Relaxed point defects in ZnZr8N4 (I4/m)

Each is one defect in a periodic cell, named by the atoms that it adds and removes. Nearby atoms may have rearranged, and its site needn't be the most stable one. Unless it was free, the lattice is the bulk crystal's, which may come from another functional.

One interstitial Zn atom (N20Zn6Zr40), relaxed in r2SCAN with the lattice free:
66
Lattice="-0.0434 11.3376 -0.0009 -5.7113 -5.647 -8.2396 -0.0871 22.6755 16.4783" pbc="T T T"
N -3.957 2.083 -4.974
Zn -5.746 5.707 -4.969
Zr -5.292 9.515 -4.964
Zr -3.909 0.475 -3.316
Zr -3.95 3.562 -3.341
Zr -3.562 7.369 -3.349
N -3.672 9.603 -3.31
N -3.909 2.042 -1.668
Zr -1.636 2.039 -1.668
Zr -1.812 5.223 -1.668
Zn -5.637 6.804 -1.67
N -2.094 7.458 -1.668
Zr -5.298 9.537 -1.668
Zr -2.113 9.736 -1.668
N -1.73 3.591 -0.017
Zr -3.563 7.368 0.013
Zr -0.484 7.537 -0.018
N -3.672 9.603 -0.026
Zr -3.952 11.813 -0.02
Zr -3.993 14.899 0.005
Zr -1.81 5.224 1.631
Zr -5.292 9.515 1.628
Zr -2.129 9.741 1.634
N -4.001 13.421 1.639
Zr -1.708 13.397 1.641
Zn -5.79 17.041 1.632
N -2.079 7.454 1.654
N -3.701 9.603 3.25
Zr -0.489 7.542 3.276
Zr -3.971 11.833 3.273
Zr -4.116 14.997 3.262
N -1.824 14.974 3.265
Zr -3.695 18.654 3.27
Zr -2.218 9.689 4.891
N -4.05 13.466 4.922
Zr -1.832 13.496 4.898
Zr -1.872 16.582 4.923
Zn -5.789 17.043 4.908
N -2.152 18.792 4.929
Zr -5.34 20.858 4.922
Zn -0.144 10.253 6.575
Zr -4.145 15.019 6.572
N -1.871 15.016 6.572
Zr -3.711 18.659 6.571
Zr -0.527 18.858 6.572
N -3.731 20.937 6.571
Zr -4.013 23.172 6.571
Zr -1.831 13.495 8.245
Zr -1.872 16.582 8.22
Zn -5.79 17.043 8.235
N -2.152 18.792 8.214
Zr -5.34 20.858 8.221
N -4.094 24.804 8.221
Zr -2.262 21.026 8.253
Zr -3.695 18.654 9.873
Zr -0.532 18.88 9.867
N -3.745 20.941 9.894
Zr -4.015 23.17 9.87
Zr -4.159 26.335 9.881
N -1.867 26.312 9.877
N -2.122 18.792 11.489
Zr -2.173 21.079 11.509
Zr -1.752 24.736 11.501
Zr -1.897 27.9 11.512
Zr -0.528 18.875 13.162
N -1.818 26.266 13.16
